Relaxed structures from a DFT study of Co on Ge's site at the 30° Shockley partial in Ge (Fd-3m)

They can include metastable forms and reference structures, such as a clean host or a free molecule. Learned potentials proposed many of the starting structures, and made any amorphous part.

The defect in the dipole's cell (CoGe575, net moment 0.8 μB), relaxed in r2SCAN:
576
Lattice="21.4749 -19.7064 0.976 20.3655 19.7064 -0.8394 0 0 16.0607" pbc="T T T"
Ge 12.511 9.427 -0.335
Ge 28.774 10.242 -0.288
Ge 17.223 6.148 -0.163
Ge 26.497 6.96 -0.187
Ge 19.523 9.419 -0.153
Ge 26.471 9.41 -0.201
Ge 14.846 10.255 -0.226
Ge 14.864 12.733 -0.214
Ge 24.166 13.512 -0.15
Ge 17.28 3.687 -0.09
Ge 24.249 3.683 -0.071
Ge 24.19 6.138 -0.133
Ge 19.545 6.959 -0.133
Ge 21.843 10.234 -0.15
Ge 21.85 12.694 -0.123
Ge 17.209 13.527 -0.138
Ge 17.264 15.99 -0.066
Ge 24.204 15.97 -0.084
Ge 21.946 2.86 -0.045
Ge 19.607 16.812 -0.038
Ge 19.757 -0.415 0.092
Ge 15.202 0.405 0.077
Ge 22.061 0.403 0.072
Ge 19.893 -2.873 0.198
Ge 12.937 -0.43 0.154
Ge 12.971 -2.903 0.286
Ge 26.887 -2.87 0.287
Ge 29.329 -6.949 0.437
Ge 10.747 -6.306 0.455
Ge 31.662 -6.094 0.542
Ge 10.741 -3.898 0.455
Ge 31.666 -3.602 0.486
Ge 8.41 -7.03 0.578
Ge 6.141 -2.897 0.695
Ge 34.03 -2.821 0.866
Ge 6.206 -0.411 0.869
Ge 3.95 0.429 0.965
Ge 41.261 -0.42 1.083
Ge 38.962 0.417 1.127
Ge 4.232 2.888 1.197
Ge 34.232 -0.367 1.303
Ge 6.601 3.688 1.278
Ge 6.647 6.156 1.369
Ge 34.548 3.76 1.481
Ge 34.576 6.197 1.532
Ge 8.996 6.941 1.582
Ge 11.346 10.27 1.646
Ge 32.239 2.991 1.7
Ge 13.711 6.139 1.749
Ge 29.963 6.986 1.658
Ge 29.945 9.43 1.685
Ge 9.601 -0.654 1.791
Ge 11.435 2.811 1.754
Ge 13.755 3.672 1.835
Ge 27.664 6.154 1.813
Ge 16.038 6.966 1.825
Ge 16.023 9.433 1.797
Ge 18.354 10.241 1.849
Ge 25.313 10.226 1.816
Ge 25.311 12.677 1.839
Ge 18.459 2.864 1.944
Ge 25.417 2.866 1.942
Ge 27.709 3.703 1.872
Ge 20.712 6.138 1.885
Ge 23.026 6.954 1.875
Ge 23 9.41 1.856
Ge 18.368 12.705 1.874
Ge 20.696 13.52 1.892
Ge 23.071 16.808 1.945
Ge 20.773 3.679 1.95
Ge 20.747 15.98 1.963
Ge 16.292 -0.42 2.137
Ge 23.242 -0.417 2.088
Ge 30.067 -0.395 2.073
Ge 11.75 0.383 2.134
Ge 18.594 0.408 2.099
Ge 25.535 0.41 2.062
Ge 18.752 -16.821 2.178
Ge 21.076 -15.991 2.161
Ge 21.132 -13.531 2.243
Ge 21.07 -3.691 2.218
Ge 16.424 -2.878 2.228
Ge 23.382 -2.873 2.227
Ge 16.518 -12.695 2.299
Ge 23.459 -12.711 2.261
Ge 16.522 -10.244 2.329
Ge 23.479 -10.248 2.298
Ge 18.834 -9.423 2.292
Ge 25.808 -9.434 2.348
Ge 18.813 -6.968 2.282
Ge 25.798 -6.969 2.331
Ge 14.173 -6.171 2.344
Ge 21.126 -6.149 2.274
Ge 14.13 -3.714 2.291
Ge 28.085 -3.682 2.338
Ge 11.895 -9.472 2.448
Ge 28.126 -6.147 2.416
Ge 9.582 -3.012 2.429
Ge 30.405 -2.822 2.42
Ge 32.226 0.64 2.362
Ge 30.492 -10.278 2.516
Ge 11.882 -7.03 2.474
Ge 32.841 -6.951 2.58
Ge 7.255 -6.221 2.604
Ge 7.276 -3.781 2.648
Ge 35.188 -6.158 2.773
Ge 7.578 0.375 2.797
Ge 35.234 -3.691 2.851
Ge 37.602 -2.893 2.933
Ge 2.824 -0.425 2.958
Ge 0.536 0.418 3.011
Ge 37.881 -0.433 3.146
Ge 35.621 0.403 3.227
Ge 7.8 2.823 3.268
Ge 35.693 2.885 3.432
Ge 10.175 6.081 3.627
Ge 33.427 7.008 3.56
Ge 10.172 3.584 3.686
Ge 31.101 3.879 3.683
Ge 31.09 6.285 3.688
Ge 12.509 6.939 3.729
Ge 12.512 9.424 3.683
Ge 28.79 10.229 3.725
Ge 26.505 6.968 3.828
Ge 26.477 9.418 3.815
Ge 14.849 10.243 3.797
Ge 14.871 12.714 3.819
Ge 14.95 2.855 3.888
Ge 28.869 2.891 3.878
Ge 17.272 3.682 3.928
Ge 24.255 3.683 3.946
Ge 17.215 6.146 3.854
Ge 24.199 6.139 3.882
Ge 19.54 6.957 3.883
Ge 19.521 9.419 3.861
Ge 21.842 10.235 3.866
Ge 21.854 12.697 3.89
Ge 17.21 13.52 3.887
Ge 24.175 13.515 3.862
Ge 24.221 15.975 3.926
Ge 21.951 2.863 3.971
Ge 17.266 15.982 3.967
Ge 19.604 16.808 3.987
Ge 19.793 -0.412 4.104
Ge 26.643 -0.412 4.115
Ge 15.081 0.401 4.127
Ge 22.09 0.407 4.091
Ge 28.908 0.421 4.054
Ge 22.216 -16.818 4.161
Ge 17.629 -15.982 4.212
Ge 24.556 -15.988 4.187
Ge 17.596 -3.695 4.237
Ge 19.899 -2.87 4.214
Ge 12.771 -0.456 4.233
Ge 17.668 -13.525 4.287
Ge 24.617 -13.526 4.273
Ge 19.983 -12.704 4.261
Ge 26.957 -12.714 4.341
Ge 19.993 -10.244 4.296
Ge 15.366 -9.426 4.347
Ge 22.313 -9.427 4.302
Ge 15.346 -6.975 4.341
Ge 22.294 -6.967 4.291
Ge 17.652 -6.151 4.29
Ge 24.616 -6.154 4.322
Ge 24.564 -3.694 4.259
Ge 12.973 -2.905 4.308
Ge 26.879 -2.863 4.305
Ge 13.066 -10.268 4.428
Ge 26.985 -10.244 4.37
Ge 29.335 -6.947 4.449
Ge 29.325 -9.431 4.494
Ge 10.701 -6.178 4.479
Ge 31.673 -6.092 4.547
Ge 10.684 -3.714 4.487
Ge 31.684 -3.599 4.489
Ge 8.407 -7.028 4.593
Ge 6.183 -2.929 4.701
Ge 6.396 -0.46 4.816
Ge 34.077 -2.853 4.859
Ge 4.092 0.407 4.928
Ge 32.314 0.634 4.928
Ge 41.234 -0.425 5.148
Ge 34.46 -0.42 5.22
Ge 38.953 0.417 5.212
Ge 4.253 2.877 5.2
Ge 6.614 3.679 5.273
Ge 6.655 6.15 5.373
Ge 34.588 3.774 5.463
Ge 34.591 6.211 5.541
Ge 32.293 2.988 5.589
Ge 9.001 6.94 5.592
Ge 29.955 7.016 5.736
Ge 29.942 9.451 5.732
Ge 11.344 10.275 5.661
Ge 11.403 2.793 5.785
Ge 13.699 6.127 5.77
Ge 27.662 6.156 5.833
Ge 16.03 6.955 5.846
Ge 16.022 9.423 5.82
Ge 25.311 10.225 5.832
Ge 13.737 3.653 5.856
Ge 27.711 3.702 5.885
Ge 20.715 6.14 5.899
Ge 23.029 6.953 5.888
Ge 23 9.409 5.871
Ge 18.354 10.234 5.866
Ge 18.374 12.696 5.892
Ge 25.305 12.674 5.86
Ge 20.701 13.517 5.907
Ge 30.282 -0.357 5.969
Ge 18.464 2.866 5.957
Ge 25.419 2.866 5.964
Ge 20.776 3.682 5.965
Ge 20.757 15.977 5.977
Ge 23.083 16.808 5.954
Ge 16.33 -0.419 6.109
Ge 23.236 -0.415 6.132
Ge 18.622 0.411 6.091
Ge 25.529 0.41 6.122
Ge 18.754 -16.816 6.204
Ge 21.077 -15.984 6.184
Ge 21.071 -3.688 6.236
Ge 16.43 -2.877 6.237
Ge 23.383 -2.871 6.247
Ge 21.134 -13.524 6.263
Ge 16.531 -12.685 6.31
Ge 23.459 -12.701 6.281
Ge 16.528 -10.235 6.345
Ge 23.483 -10.238 6.314
Ge 18.838 -9.419 6.309
Ge 18.814 -6.963 6.302
Ge 25.81 -6.956 6.345
Ge 21.127 -6.146 6.292
Ge 14.137 -3.714 6.313
Ge 28.11 -3.657 6.346
Ge 11.576 0.356 6.257
Ge 11.897 -9.465 6.44
Ge 25.813 -9.423 6.365
Ge 11.887 -7.029 6.439
Ge 14.18 -6.169 6.353
Ge 28.142 -6.13 6.425
Ge 30.444 -2.797 6.418
Ge 30.493 -10.279 6.53
Ge 32.835 -6.944 6.599
Ge 7.249 -6.232 6.628
Ge 9.549 -3.002 6.578
Ge 7.254 -3.792 6.699
Ge 35.182 -6.159 6.796
Ge 35.227 -3.692 6.882
Ge 2.897 -0.424 6.924
Ge 7.39 0.412 6.92
Ge 37.586 -2.885 6.957
Ge 0.611 0.418 6.993
Ge 37.77 -0.416 7.203
Ge 9.528 -0.649 7.252
Ge 35.484 0.452 7.299
Ge 7.763 2.846 7.302
Ge 35.662 2.919 7.459
Ge 10.165 6.087 7.646
Ge 33.435 7.01 7.574
Ge 10.152 3.592 7.708
Ge 31.171 3.702 7.679
Ge 31.142 6.159 7.691
Ge 12.503 6.943 7.746
Ge 12.51 9.429 7.698
Ge 26.498 6.963 7.845
Ge 26.471 9.412 7.83
Ge 14.848 10.246 7.816
Ge 28.777 10.239 7.753
Ge 14.869 12.72 7.839
Ge 14.964 2.855 7.901
Ge 28.884 2.89 7.885
Ge 17.279 3.688 7.943
Ge 17.222 6.149 7.87
Ge 24.192 6.137 7.9
Ge 19.545 6.96 7.899
Ge 19.522 9.42 7.88
Ge 21.843 10.234 7.882
Ge 21.849 12.694 7.91
Ge 17.213 13.52 7.898
Ge 24.166 13.513 7.882
Ge 24.203 15.971 7.949
Ge 29.117 0.446 8.011
Ge 21.948 2.861 7.988
Ge 24.252 3.681 7.963
Ge 17.272 15.982 7.978
Ge 19.614 16.81 7.999
Ge 19.767 -0.412 8.136
Ge 26.801 -0.401 8.098
Ge 15.199 0.405 8.11
Ge 22.074 0.405 8.127
Ge 22.233 -16.816 8.171
Ge 17.617 -15.982 8.232
Ge 24.571 -15.989 8.193
Ge 19.897 -2.868 8.232
Ge 12.934 -0.431 8.186
Ge 17.664 -13.523 8.306
Ge 24.625 -13.526 8.282
Ge 19.981 -12.702 8.279
Ge 19.997 -10.242 8.313
Ge 22.317 -9.422 8.319
Ge 22.304 -6.96 8.305
Ge 17.644 -6.148 8.308
Ge 24.627 -6.143 8.336
Ge 17.592 -3.69 8.255
Ge 24.581 -3.681 8.271
Ge 12.97 -2.903 8.317
Ge 26.905 -2.857 8.318
Ge 26.965 -12.72 8.352
Ge 13.052 -10.249 8.443
Ge 26.989 -10.247 8.383
Ge 15.363 -9.429 8.364
Ge 15.337 -6.977 8.359
Ge 29.325 -9.428 8.508
Ge 29.333 -6.943 8.464
Ge 10.747 -6.306 8.487
Ge 10.74 -3.898 8.486
Ge 31.675 -3.58 8.513
Ge 8.411 -7.033 8.613
Ge 31.665 -6.078 8.566
Ge 6.14 -2.898 8.726
Ge 34.055 -2.823 8.877
Ge 6.202 -0.411 8.901
Ge 3.945 0.429 8.998
Ge 41.293 -0.424 9.127
Ge 39.009 0.415 9.187
Ge 4.231 2.887 9.229
Ge 34.321 -0.38 9.288
Ge 6.6 3.689 9.309
Ge 6.647 6.157 9.4
Ge 34.568 3.769 9.511
Ge 34.589 6.205 9.56
Ge 8.996 6.944 9.613
Ge 32.275 2.971 9.716
Ge 29.974 6.978 9.717
Ge 29.95 9.424 9.731
Ge 11.343 10.281 9.676
Ge 9.598 -0.654 9.82
Ge 11.433 2.811 9.784
Ge 13.709 6.14 9.78
Ge 27.671 6.152 9.839
Ge 16.023 9.431 9.836
Ge 25.314 10.225 9.848
Ge 13.753 3.672 9.866
Ge 27.721 3.702 9.898
Ge 20.713 6.138 9.917
Ge 16.037 6.964 9.86
Ge 23.027 6.953 9.906
Ge 23.001 9.409 9.887
Ge 18.354 10.241 9.882
Ge 18.368 12.704 9.911
Ge 25.312 12.676 9.87
Ge 20.696 13.519 9.926
Ge 18.46 2.864 9.975
Ge 25.433 2.864 9.971
Ge 20.774 3.68 9.982
Ge 20.748 15.979 10.001
Ge 23.071 16.808 9.979
Ge 23.307 -0.407 10.128
Ge 30.211 -0.351 10.109
Ge 18.591 0.408 10.132
Ge 25.631 0.412 10.114
Ge 18.763 -16.818 10.214
Ge 21.084 -15.987 10.193
Ge 21.082 -3.682 10.249
Ge 16.29 -0.42 10.169
Ge 11.747 0.383 10.165
Ge 21.137 -13.527 10.276
Ge 16.528 -12.687 10.33
Ge 23.463 -12.707 10.294
Ge 23.483 -10.243 10.329
Ge 18.84 -9.417 10.323
Ge 18.82 -6.961 10.312
Ge 21.134 -6.141 10.305
Ge 14.13 -3.714 10.323
Ge 16.424 -2.877 10.26
Ge 23.399 -2.864 10.26
Ge 16.529 -10.236 10.36
Ge 25.812 -9.427 10.379
Ge 25.806 -6.96 10.361
Ge 14.173 -6.17 10.377
Ge 28.135 -6.136 10.444
Ge 28.109 -3.668 10.365
Ge 32.405 0.647 10.422
Ge 30.492 -10.274 10.546
Ge 11.897 -9.469 10.484
Ge 11.882 -7.029 10.507
Ge 9.581 -3.012 10.46
Ge 30.427 -2.799 10.457
Ge 32.834 -6.935 10.614
Ge 7.255 -6.222 10.637
Ge 7.276 -3.782 10.68
Ge 35.179 -6.136 10.812
Ge 7.575 0.375 10.827
Ge 35.212 -3.66 10.896
Ge 37.595 -2.889 10.966
Ge 2.828 -0.425 11
Ge 0.542 0.416 11.059
Ge 37.892 -0.436 11.191
Ge 35.631 0.384 11.27
Ge 7.799 2.824 11.299
Ge 35.696 2.865 11.459
Ge 33.429 6.997 11.591
Ge 10.171 3.585 11.717
Ge 31.143 3.803 11.738
Ge 10.174 6.083 11.656
Ge 31.113 6.227 11.735
Ge 12.51 9.43 11.712
Ge 12.508 6.943 11.759
Ge 26.478 9.413 11.844
Ge 28.791 10.227 11.761
Ge 14.845 10.252 11.83
Ge 14.949 2.855 11.918
Ge 28.882 2.903 11.9
Ge 17.215 6.143 11.886
Ge 24.202 6.137 11.911
Ge 19.539 6.957 11.914
Ge 26.51 6.961 11.857
Ge 19.521 9.419 11.893
Ge 21.843 10.235 11.896
Ge 14.861 12.729 11.852
Ge 21.856 12.696 11.922
Ge 17.205 13.525 11.921
Ge 24.175 13.514 11.894
Ge 21.958 2.863 12
Ge 17.272 3.681 11.959
Ge 24.263 3.68 11.974
Ge 17.255 15.988 12.002
Ge 24.223 15.974 11.958
Ge 19.596 16.809 12.021
Ge 19.803 -0.413 12.127
Ge 22.105 0.407 12.11
Ge 22.216 -16.817 12.196
Ge 17.624 -15.983 12.241
Ge 24.556 -15.988 12.22
Ge 19.902 -2.87 12.242
Ge 26.795 -0.388 12.175
Ge 15.076 0.401 12.156
Ge 29.112 0.463 12.153
Ge 17.668 -13.528 12.32
Ge 24.618 -13.526 12.305
Ge 19.983 -12.702 12.293
Ge 19.996 -10.242 12.327
Ge 22.317 -9.421 12.333
Ge 22.304 -6.959 12.322
Ge 17.652 -6.153 12.32
Ge 17.598 -3.697 12.267
Ge 24.587 -3.676 12.289
Ge 12.972 -2.905 12.339
Ge 26.913 -2.848 12.34
Ge 12.767 -0.456 12.263
Ge 26.957 -12.714 12.373
Ge 26.985 -10.244 12.401
Ge 15.365 -9.431 12.378
Ge 15.346 -6.978 12.372
Ge 24.628 -6.14 12.353
Ge 13.067 -10.276 12.46
Ge 29.322 -9.43 12.525
Ge 29.329 -6.947 12.48
Ge 10.7 -6.178 12.511
Ge 10.683 -3.714 12.518
Ge 31.666 -3.592 12.535
Ge 8.407 -7.03 12.626
Ge 31.658 -6.084 12.584
Ge 6.184 -2.927 12.732
Ge 6.4 -0.459 12.848
Co 32.016 0.504 12.767
Ge 34.007 -2.746 12.862
Ge 4.097 0.408 12.964
Ge 34.127 -0.218 13.135
Ge 41.22 -0.425 13.193
Ge 4.254 2.877 13.233
Ge 38.932 0.417 13.259
Ge 6.615 3.68 13.304
Ge 6.656 6.151 13.404
Ge 34.506 3.679 13.484
Ge 32.262 2.643 13.594
Ge 34.553 6.141 13.568
Ge 9.001 6.942 13.623
Ge 11.344 10.278 13.692
Ge 11.403 2.793 13.814
Ge 13.699 6.127 13.799
Ge 29.962 6.993 13.763
Ge 16.021 9.424 13.846
Ge 29.945 9.434 13.762
Ge 13.737 3.654 13.885
Ge 27.72 3.696 13.917
Ge 20.715 6.139 13.928
Ge 27.664 6.149 13.863
Ge 16.03 6.956 13.875
Ge 23.029 6.952 13.915
Ge 23 9.408 13.9
Ge 18.354 10.235 13.896
Ge 25.312 10.222 13.862
Ge 18.373 12.698 13.92
Ge 25.306 12.672 13.89
Ge 20.701 13.517 13.936
Ge 18.465 2.865 13.985
Ge 25.425 2.868 13.994
Ge 20.777 3.681 13.992
Ge 20.756 15.978 14.006
Ge 23.082 16.808 13.984
Ge 16.328 -0.421 14.134
Ge 23.248 -0.417 14.145
Ge 18.62 0.409 14.111
Ge 25.547 0.41 14.127
Ge 18.745 -16.816 14.236
Ge 21.071 -15.984 14.217
Ge 21.132 -13.524 14.294
Ge 16.5 -12.725 14.34
Ge 23.459 -12.7 14.311
Ge 23.484 -10.237 14.345
Ge 18.826 -9.435 14.339
Ge 18.808 -6.975 14.331
Ge 21.123 -6.152 14.321
Ge 14.136 -3.717 14.343
Ge 21.07 -3.692 14.264
Ge 16.429 -2.879 14.265
Ge 23.385 -2.874 14.272
Ge 30.475 -0.254 14.251
Ge 11.577 0.357 14.287
Ge 16.512 -10.264 14.374
Ge 25.815 -9.42 14.396
Ge 25.814 -6.95 14.377
Ge 14.178 -6.173 14.383
Ge 28.127 -3.643 14.385
Ge 11.896 -9.473 14.469
Ge 11.886 -7.034 14.469
Ge 28.148 -6.121 14.46
Ge 30.458 -2.755 14.48
Ge 30.493 -10.277 14.56
Ge 32.829 -6.94 14.626
Ge 9.549 -3.001 14.608
Ge 7.248 -6.228 14.657
Ge 7.254 -3.79 14.728
Ge 35.162 -6.112 14.812
Ge 35.186 -3.623 14.884
Ge 37.56 -2.869 14.982
Ge 2.897 -0.424 14.957
Ge 0.609 0.418 15.026
Ge 7.395 0.413 14.95
Ge 37.658 -0.396 15.213
Ge 9.531 -0.648 15.284
Ge 35.318 0.459 15.277
Ge 7.765 2.847 15.333
Ge 35.634 2.906 15.489
Ge 33.42 6.985 15.598
Ge 10.154 3.592 15.738
Ge 31.187 3.625 15.653
Ge 10.166 6.087 15.676
Ge 31.138 6.106 15.712
Ge 12.505 6.942 15.775
Ge 14.965 2.854 15.929
Ge 28.879 2.887 15.932
Ge 26.721 -0.42 16.142
Ge 29.005 0.433 16.068
Ge 22.231 -16.817 16.201
Ge 24.569 -15.989 16.223
Ge 17.595 -15.991 16.262
Ge 17.652 -13.534 16.335
Ge 24.625 -13.527 16.312
Ge 19.971 -12.709 16.308
Ge 19.99 -10.249 16.342
Ge 22.311 -9.428 16.348
Ge 22.297 -6.969 16.336
Ge 17.639 -6.155 16.337
Ge 17.589 -3.696 16.283
Ge 24.567 -3.693 16.302
Ge 26.965 -12.722 16.382
Ge 26.987 -10.249 16.413
Ge 15.356 -9.442 16.392
Ge 15.333 -6.987 16.388
Ge 24.619 -6.152 16.367
Ge 13.046 -10.268 16.47
Ge 29.323 -9.433 16.539
